Relaxed structures from a DFT study of an N dangling bond (backed by three Ga) near the interface of SiO2 on GaN(1-100)

They can include metastable forms and reference structures, such as a clean host or a free molecule. Learned potentials proposed many of the starting structures, and made any amorphous part.

A reaction's end (Ga80H5N80O70Si35, net moment 1 μB), relaxed in HSE06:
270
Lattice="12.7344 0 0 0 10.3688 0 -0.7418 0.9081 25.2844" pbc="T T T"
N 10.896 4.704 0.425
Ga 10.906 2.73 0.599
N 4.577 4.837 0.637
Ga 1.395 8.047 0.606
N 1.463 10.038 0.606
Ga 1.405 2.796 0.692
N 7.717 4.615 0.711
N 1.397 4.748 0.675
Ga 10.935 7.937 0.66
Ga 7.739 8.018 0.703
N 10.852 9.891 0.656
Ga 4.595 2.88 0.806
Ga 4.552 8.056 0.807
N 4.622 10.012 0.832
Ga 7.733 2.699 0.942
N 7.698 9.987 0.911
Ga 12.521 0.239 1.501
Ga 12.485 5.426 1.475
N 12.512 2.189 1.577
Ga 9.342 5.364 1.551
Ga 2.97 5.481 1.597
N 9.345 7.313 1.631
N 12.553 7.378 1.592
Ga 9.347 0.214 1.726
Ga 2.987 0.282 1.693
N 2.983 2.233 1.685
N 9.404 2.158 1.727
Ga 6.171 5.426 1.659
N 2.92 7.422 1.674
N 6.16 7.369 1.69
Ga 6.148 0.268 1.839
N 6.115 2.207 1.835
Ga 12.511 2.823 3.417
N 2.973 4.81 3.436
N 9.35 4.774 3.422
N 12.506 4.786 3.352
Ga 12.534 8.007 3.427
N 12.529 9.971 3.378
Ga 9.372 2.821 3.521
Ga 2.968 2.854 3.502
N 6.154 4.801 3.498
Ga 2.942 8.024 3.502
Ga 6.159 7.999 3.526
Ga 9.352 7.97 3.468
N 9.352 9.929 3.527
N 2.967 9.981 3.5
Ga 6.15 2.851 3.608
N 6.149 9.948 3.611
Ga 1.354 5.428 4.34
Ga 10.947 5.418 4.348
Ga 1.354 0.248 4.371
Ga 10.963 0.221 4.381
N 1.359 2.204 4.377
N 7.776 2.186 4.447
N 10.962 2.179 4.409
Ga 4.548 5.441 4.402
Ga 7.77 5.42 4.392
N 1.357 7.379 4.413
N 4.54 7.386 4.424
N 7.764 7.365 4.421
N 10.959 7.368 4.389
Ga 4.54 0.246 4.457
Ga 7.771 0.226 4.454
N 4.537 2.201 4.455
Ga 1.366 2.833 6.213
Ga 10.941 2.826 6.234
N 1.365 4.789 6.191
N 4.559 4.793 6.238
N 7.762 4.782 6.233
N 10.938 4.783 6.199
Ga 1.372 8.015 6.248
Ga 10.956 8.005 6.232
N 1.369 9.971 6.211
N 10.951 9.959 6.222
Ga 4.551 2.839 6.269
Ga 7.767 2.828 6.269
Ga 4.546 8.014 6.265
Ga 7.759 8.006 6.258
N 4.545 9.965 6.272
N 7.759 9.958 6.276
N 2.951 2.193 7.144
N 12.523 2.187 7.145
Ga 2.952 5.429 7.136
Ga 6.165 5.424 7.149
Ga 12.519 5.424 7.142
N 6.16 2.191 7.156
N 9.357 2.188 7.178
Ga 9.357 5.416 7.153
N -0.198 7.375 7.199
N 2.953 7.381 7.2
N 6.148 7.374 7.164
N 9.366 7.368 7.154
Ga -0.205 10.6 7.153
Ga 2.948 10.606 7.16
Ga 6.149 10.602 7.158
Ga 9.364 10.6 7.155
Ga -0.215 2.832 8.965
Ga 2.962 2.831 8.967
Ga 6.156 2.836 8.98
Ga 9.342 2.825 9.017
N -0.218 4.788 8.984
N 2.955 4.79 8.969
N 6.169 4.788 8.988
N 9.353 4.776 8.995
Ga 6.142 8.008 9.002
Ga 9.371 8.009 8.984
N -0.203 9.959 8.983
N 2.956 9.965 8.988
N 6.142 9.958 8.978
N 9.353 9.966 8.987
Ga -0.179 8.011 9.051
Ga 2.956 8.02 9.055
N 1.369 2.172 9.854
N 4.566 2.179 9.867
N 7.728 2.204 9.931
N 10.945 2.193 9.918
Ga 4.558 5.433 9.874
Ga 7.768 5.397 9.932
Ga 10.931 5.406 9.942
Ga 1.371 5.45 9.902
N 7.764 7.348 9.853
N 10.954 7.358 9.943
Ga 1.379 10.575 9.931
Ga 4.55 10.587 9.904
Ga 7.734 10.614 9.868
Ga 10.949 10.6 9.903
N 4.549 7.384 9.977
N 1.4 7.395 10.075
Ga 1.376 2.866 11.63
Ga 7.768 8.014 11.639
Ga 4.553 2.836 11.669
N 1.361 4.828 11.709
N 4.563 4.793 11.676
N 10.959 9.93 11.712
N 4.531 9.953 11.723
N 7.71 9.954 11.659
Ga 7.679 2.837 11.798
Ga 10.975 2.859 11.755
N 7.782 4.771 11.798
N 10.913 4.796 11.797
Ga 4.575 8.018 11.842
Ga 10.962 7.987 11.767
N 1.385 9.927 11.753
Ga 1.411 8.009 12.01
N 9.339 2.079 12.395
N 2.945 2.221 12.507
N -0.161 2.14 12.609
Ga 2.984 5.406 12.645
N 6.247 7.322 12.606
N 9.321 7.406 12.638
Ga 9.326 10.541 12.566
N 6.092 2.127 12.741
Ga -0.208 5.367 12.747
Ga 6.142 5.367 12.658
Ga -0.203 10.538 12.686
Ga 6.134 10.533 12.662
Ga 2.959 10.609 12.712
Ga 9.345 5.423 12.813
N -0.239 7.318 12.904
N 3.102 7.362 13.097
Si 2.883 2.858 14.147
O 2.878 4.442 14.142
Si 0.039 2.759 14.241
O -0.181 4.337 14.241
O 5.986 4.392 14.183
Si 6.372 7.956 14.25
Si 9.216 8.16 14.242
O 6.097 9.525 14.183
O 9.151 9.754 14.165
H 2.882 10.272 14.193
O -0.226 9.61 14.259
Si 5.74 2.827 14.35
H 9.18 2.275 14.529
Si 12.15 8.075 14.508
O 9.485 5.08 14.597
O 1.507 2.294 14.772
O 4.249 2.339 14.802
H 8.895 1.685 14.891
O 5.209 7.069 14.937
Si 3.633 7.475 14.879
O 7.828 7.59 14.881
O 10.606 7.758 14.929
O 11.674 1.93 15.069
O 6.57 2.158 15.527
O 3.689 8.906 15.677
O 2.847 6.441 15.832
O 0.159 7.389 15.757
Si 9.372 4.729 16.16
O 7.917 4.129 16.476
Si 11.372 2.317 16.602
O 10.429 3.595 16.612
Si 7.243 2.74 16.864
O 8.19 1.499 17.208
O 0.04 2.699 17.288
O 9.575 5.891 17.265
Si 3.895 9.151 17.284
O 10.737 1.062 17.388
Si 0.092 7.58 17.376
Si 2.782 6.405 17.462
O 0.393 9.153 17.595
O 2.789 10.277 17.648
O 1.243 6.579 17.921
O 3.632 7.693 17.953
O 5.281 9.619 18.001
O 6.322 3.068 18.132
O 3.409 5.084 18.139
Si 9.349 1.105 18.214
O 11.478 7.274 18.184
Si 1.442 9.971 18.492
Si 10.107 6.549 18.632
Si 0.445 2.486 18.831
O 9.048 10.047 18.824
O 0.821 0.946 19.087
O 1.663 3.439 19.134
O 8.944 7.536 19.153
O 9.431 2.262 19.341
Si 3.105 4.04 19.349
O 4.169 2.843 19.43
Si 5.752 2.592 19.555
Si 5.632 9.869 19.59
O 1.857 8.984 19.677
O 6.057 1.04 19.801
O 11.972 2.93 19.785
O 10.427 5.616 19.942
Si 8.557 8.924 19.853
O 6.941 9.008 20.046
Si 10.609 2.404 20.444
O 4.314 9.611 20.517
O 6.402 3.396 20.805
O 3.103 4.735 20.796
Si 2.933 8.804 20.846
O 10.887 0.921 20.979
O 3.373 7.279 20.959
O 8.169 5.326 21.174
O 5.486 5.803 21.237
O 9.419 9.112 21.228
Si 9.77 5.089 21.334
O 10.11 3.513 21.497
Si 3.892 5.902 21.54
Si 6.702 4.782 21.572
O 12.059 8.999 21.783
Si 10.711 9.918 21.806
O 2.062 9.186 22.139
O 10.347 5.773 22.719
Si 0.585 9.307 22.791
O 3.495 5.788 23.116
O 0.313 10.889 23.123
O 6.716 4.69 23.194
O 10.527 10.421 23.324
O 8.213 11.043 23.838
O 2.629 0.898 23.857
O 5.428 11.072 23.898
O 8.277 6.621 23.968
Si 9.881 6.469 24.115
O 5.634 6.826 24.146
O 0.562 8.445 24.152
Si 9.745 1.034 24.298
Si 1.096 1.296 24.27
Si 6.907 5.869 24.27
O 10.09 2.596 24.376
O 0.79 2.857 24.375
Si 4.044 6.621 24.376
O 10.453 7.922 24.386
Si 4.032 1.303 24.509
O 3.478 8.096 24.528
H 7.04 8.737 24.473
Si 6.861 1.168 24.553
O 4.079 2.895 24.552
O 6.951 2.739 24.668
H 0.687 5.991 24.994

A reaction's end (Ga80H5N80O70Si35, net moment 1 μB), relaxed in HSE06:
270
Lattice="12.7344 0 0 0 10.3688 0 -0.7418 0.9081 25.2844" pbc="T T T"
N 10.898 4.701 0.425
Ga 10.908 2.727 0.602
N 4.579 4.833 0.641
Ga 1.396 8.046 0.608
N 1.464 10.037 0.61
Ga 1.407 2.795 0.698
N 7.718 4.61 0.709
N 1.4 4.747 0.679
Ga 10.936 7.935 0.662
Ga 7.74 8.015 0.705
N 10.853 9.889 0.66
Ga 4.597 2.876 0.812
Ga 4.554 8.052 0.808
N 4.624 10.008 0.835
Ga 7.734 2.695 0.947
N 7.699 9.983 0.913
Ga 12.522 0.238 1.505
Ga 12.486 5.423 1.477
N 12.514 2.187 1.581
Ga 9.343 5.361 1.551
Ga 2.972 5.479 1.601
N 9.346 7.309 1.632
N 12.555 7.376 1.594
Ga 9.348 0.211 1.73
Ga 2.989 0.279 1.697
N 2.985 2.23 1.691
N 9.406 2.155 1.73
Ga 6.174 5.423 1.66
N 2.922 7.42 1.676
N 6.161 7.366 1.692
Ga 6.149 0.265 1.842
N 6.116 2.203 1.839
Ga 12.513 2.821 3.42
N 2.975 4.808 3.439
N 9.352 4.772 3.423
N 12.508 4.784 3.354
Ga 12.536 8.005 3.429
N 12.531 9.969 3.381
Ga 9.375 2.819 3.524
Ga 2.971 2.851 3.508
N 6.157 4.798 3.499
Ga 2.945 8.022 3.505
Ga 6.161 7.996 3.528
Ga 9.354 7.968 3.47
N 9.354 9.926 3.53
N 2.969 9.979 3.504
Ga 6.152 2.849 3.612
N 6.151 9.945 3.614
Ga 1.355 5.426 4.343
Ga 10.949 5.416 4.349
Ga 1.356 0.246 4.374
Ga 10.966 0.219 4.384
N 1.36 2.203 4.382
N 7.778 2.183 4.45
N 10.964 2.177 4.412
Ga 4.551 5.439 4.404
Ga 7.772 5.418 4.394
N 1.36 7.377 4.415
N 4.542 7.384 4.427
N 7.766 7.363 4.423
N 10.961 7.366 4.39
Ga 4.542 0.243 4.461
Ga 7.772 0.224 4.456
N 4.54 2.199 4.46
Ga 1.367 2.831 6.219
Ga 10.944 2.825 6.237
N 1.368 4.787 6.194
N 4.562 4.791 6.241
N 7.765 4.78 6.234
N 10.941 4.781 6.201
Ga 10.959 8.003 6.234
N 1.372 9.969 6.214
N 10.954 9.958 6.224
Ga 4.555 2.837 6.275
Ga 7.77 2.826 6.272
Ga 1.374 8.013 6.251
Ga 4.549 8.013 6.268
Ga 7.761 8.004 6.259
N 4.548 9.963 6.275
N 7.762 9.956 6.278
N 2.953 2.191 7.148
Ga 2.954 5.427 7.139
Ga 12.521 5.421 7.146
N -0.211 2.186 7.152
N 6.165 2.19 7.163
N 9.36 2.187 7.181
Ga 6.168 5.422 7.152
Ga 9.36 5.415 7.154
N -0.196 7.373 7.202
N 2.955 7.38 7.202
N 6.151 7.372 7.166
N 9.369 7.367 7.155
Ga -0.202 10.599 7.156
Ga 2.951 10.604 7.163
Ga 6.153 10.601 7.161
Ga 9.367 10.599 7.156
Ga -0.218 2.829 8.976
Ga 2.964 2.83 8.97
Ga 6.167 2.833 8.99
Ga 9.347 2.826 9.018
N -0.217 4.787 8.988
N 2.958 4.788 8.971
N 6.173 4.787 8.991
N 9.357 4.777 8.996
Ga 6.145 8.008 9.004
Ga 9.374 8.008 8.985
N -0.2 9.958 8.987
N 2.959 9.964 8.991
N 6.146 9.958 8.981
N 9.357 9.964 8.987
Ga -0.177 8.009 9.054
Ga 2.959 8.018 9.057
N 1.372 2.171 9.858
N 4.57 2.179 9.867
N 7.741 2.203 9.944
N 10.941 2.192 9.93
Ga 1.374 5.448 9.905
Ga 4.562 5.432 9.874
Ga 7.772 5.397 9.934
Ga 10.933 5.405 9.947
N 7.768 7.35 9.856
N 10.957 7.359 9.946
Ga 1.382 10.574 9.934
Ga 4.554 10.586 9.906
Ga 7.739 10.615 9.867
Ga 10.951 10.601 9.902
N 4.553 7.383 9.978
N 1.403 7.393 10.076
Ga 1.379 2.864 11.634
Ga 7.775 8.023 11.64
Ga 4.559 2.836 11.668
N 1.365 4.827 11.713
N 4.566 4.793 11.677
N 10.955 9.942 11.715
N 4.535 9.951 11.725
N 7.721 9.967 11.663
Ga 7.715 2.824 11.805
Ga 10.95 2.841 11.765
N 7.79 4.766 11.794
N 10.911 4.789 11.799
Ga 4.579 8.016 11.842
Ga 10.962 7.995 11.768
N 1.388 9.925 11.756
Ga 1.414 8.006 12.011
N 2.951 2.219 12.513
N -0.161 2.141 12.61
N 9.345 2.135 12.604
Ga 2.988 5.403 12.649
N 6.253 7.323 12.605
N 9.324 7.406 12.639
Ga 9.329 10.57 12.569
N 6.099 2.13 12.73
Ga -0.209 5.363 12.743
Ga 6.151 5.365 12.651
Ga -0.2 10.54 12.687
Ga 6.138 10.535 12.661
Ga 2.964 10.607 12.714
Ga 9.346 5.425 12.81
N -0.238 7.317 12.903
N 3.105 7.361 13.098
H 9.367 2.383 13.597
O 2.887 4.438 14.146
Si 0.042 2.76 14.239
Si 2.893 2.854 14.153
O -0.179 4.338 14.244
O 5.993 4.396 14.179
Si 6.376 7.956 14.248
Si 9.22 8.162 14.242
O 6.101 9.526 14.181
O 9.162 9.753 14.162
H 2.889 10.272 14.195
Si 5.754 2.829 14.335
O -0.231 9.609 14.26
Si 12.15 8.072 14.507
O 9.457 5.04 14.594
O 1.51 2.295 14.776
O 4.267 2.342 14.808
O 5.213 7.07 14.937
Si 3.636 7.473 14.877
O 7.832 7.591 14.881
O 10.607 7.746 14.929
O 11.66 1.935 15.057
H 9.069 1.563 15.152
O 6.629 2.159 15.482
O 3.689 8.903 15.678
O 2.852 6.438 15.83
O 0.162 7.389 15.756
Si 9.362 4.721 16.166
O 7.915 4.121 16.52
Si 11.354 2.302 16.595
O 10.422 3.588 16.613
Si 7.221 2.731 16.866
O 8.13 1.48 17.269
O 0.021 2.66 17.291
O 9.579 5.893 17.256
Si 3.898 9.144 17.285
O 10.697 1.047 17.361
Si 0.095 7.575 17.376
Si 2.786 6.399 17.46
O 0.396 9.148 17.6
O 2.793 10.27 17.654
O 1.246 6.573 17.918
O 3.636 7.686 17.953
O 5.285 9.612 17.999
O 6.238 3.058 18.089
O 3.413 5.078 18.139
Si 9.333 1.1 18.228
O 11.48 7.27 18.183
Si 1.448 9.96 18.499
Si 10.108 6.548 18.629
Si 0.442 2.469 18.833
O 9.062 10.043 18.85
O 0.827 0.933 19.101
O 1.658 3.434 19.105
O 8.944 7.533 19.152
O 9.444 2.269 19.338
Si 3.09 4.046 19.354
Si 5.737 2.593 19.544
O 4.154 2.851 19.482
Si 5.634 9.871 19.587
O 1.863 8.968 19.679
O 6.058 1.043 19.787
O 11.982 2.917 19.8
O 10.427 5.612 19.937
Si 8.557 8.915 19.865
O 6.941 9.009 20.051
Si 10.612 2.402 20.452
O 4.314 9.625 20.513
O 6.433 3.395 20.773
O 3.054 4.763 20.79
Si 2.94 8.812 20.853
O 10.87 0.917 20.989
O 3.397 7.296 20.988
O 8.169 5.336 21.172
O 5.471 5.772 21.23
O 9.417 9.094 21.243
Si 9.77 5.092 21.332
O 10.108 3.515 21.499
Si 3.881 5.898 21.546
Si 6.705 4.775 21.562
O 12.06 9.002 21.785
Si 10.707 9.911 21.815
O 2.062 9.202 22.139
O 10.349 5.775 22.717
Si 0.586 9.314 22.793
O 3.491 5.775 23.123
O 0.31 10.895 23.127
O 6.722 4.68 23.185
O 10.527 10.414 23.333
O 8.214 11.041 23.841
O 2.629 0.898 23.861
O 5.429 11.071 23.9
O 8.277 6.613 23.967
Si 9.882 6.466 24.115
O 5.634 6.812 24.139
O 0.565 8.449 24.152
Si 9.746 1.031 24.303
Si 1.097 1.298 24.274
Si 6.908 5.857 24.266
O 10.092 2.593 24.379
O 0.792 2.859 24.379
Si 4.044 6.612 24.378
O 10.452 7.919 24.388
Si 4.033 1.301 24.513
O 3.481 8.089 24.529
H 7.037 8.731 24.474
Si 6.862 1.166 24.556
O 4.082 2.893 24.556
O 6.951 2.737 24.672
H 0.69 5.987 24.998
